Relaxed structures from a DFT study of the aqueous cleavage of the Hf-O bond of Hf(OH)3-OHf(OH)3 (a cluster model of HfO2) by HBr; 3 further explicit waters, its parts already together

They can include metastable forms and fragments. Learned potentials proposed many of the starting structures.

The reactants' complex (1 Br, 13 H, 2 Hf and 10 O atoms, singlet), relaxed in B3LYP-D4 in a continuum of water:
26
pbc="F F F"
O -2.237 -1.475 -1.204
Hf -1.506 0.683 -0.775
O -1.406 0.942 -2.765
O -3.374 1.246 -0.502
O 0.426 -0.313 -0.719
Hf 2.048 -0.387 0.697
O 3.695 0.049 1.686
O 1.91 1.774 0.26
O 0.79 -0.975 2.154
Br 0.305 -3.196 -2.398
O -0.526 2.378 -0.161
O 2.772 -1.982 -0.272
O -1.579 -0.143 1.351
H -2.611 -1.946 -0.441
H -0.621 0.756 -3.297
H -4.257 1.252 -0.121
H 4.425 0.598 1.989
H 2.371 2.385 0.854
H 1.031 -0.989 3.091
H 0.454 -1.099 -1.31
H -0.925 2.998 0.466
H 0.953 2.124 0.108
H -1.559 -2.086 -1.591
H -0.722 -0.462 1.767
H -2.067 0.354 2.024
H 2.209 -2.485 -0.891

The products' complex (1 Br, 13 H, 2 Hf and 10 O atoms, singlet), relaxed in B3LYP-D4 in a continuum of water:
26
pbc="F F F"
O 1.249 -3.398 -0.607
Hf -0.084 -2.257 0.374
O 0.212 -3.008 2.223
O -1.539 -0.64 0.933
O 0.005 -0.987 -1.499
Hf 0.131 2.603 -0.424
O -0.934 1.454 -1.703
O -0.949 1.867 1.149
O -0.299 4.518 -0.055
Br 1.716 3.474 -2.518
O 1.37 -0.727 1.14
O 1.804 1.678 0.292
O -1.726 -3.287 -0.14
H -0.389 -0.066 -1.61
H -0.282 -3.767 2.563
H -1.301 0.345 1.04
H -1.26 1.71 -2.577
H -2.431 -0.677 0.554
H 0.104 5.297 -0.463
H 0.784 -1.038 -2.074
H 1.551 0.21 0.789
H 1.578 -0.725 2.086
H 1.418 -3.403 -1.559
H -2.638 -3.109 0.127
H -0.768 2.129 2.063
H 2.677 1.805 -0.105

An intermediate (1 Br, 13 H, 2 Hf and 10 O atoms, singlet), relaxed in B3LYP-D4 in a continuum of water:
26
pbc="F F F"
O -1.592 -1.807 -0.19
Hf -1.753 0.172 -0.701
O -1.782 -0.055 -2.696
O -3.709 0.493 -0.457
O 0.378 0.52 -0.697
Hf 2.129 -0.217 0.399
O 3.495 -1.287 1.417
O 3.25 1.412 0.095
O 1.1 0.479 2.042
Br 2.927 -1.217 -2.074
O -1.646 2.484 -0.859
O 0.891 -2.126 0.512
O -1.401 0.578 1.499
H -0.08 -2.078 0.225
H -1.012 -0.28 -3.235
H -4.288 1.221 -0.199
H 3.4 -2.184 1.761
H 3.946 1.58 -0.552
H 1.353 0.17 2.924
H 0.663 1.036 -1.467
H -0.858 2.931 -0.511
H -2.411 2.996 -0.55
H -1.884 -2.49 -0.811
H -0.429 0.535 1.811
H -1.938 0.09 2.142
H 1.253 -2.958 0.171

A reactant or product on its own (1 Br, 3 H, 1 Hf and 3 O atoms, singlet), relaxed in B3LYP-D4 in a continuum of water:
8
pbc="F F F"
O -0.164 -1.819 -0.493
Hf -0.252 0.09 -0.061
O 1.025 1.117 -1.136
O 0.043 0.392 1.853
Br -2.651 0.916 -0.654
H 0.294 -2.265 -1.22
H 1.627 1.824 -0.862
H 0.078 -0.256 2.572
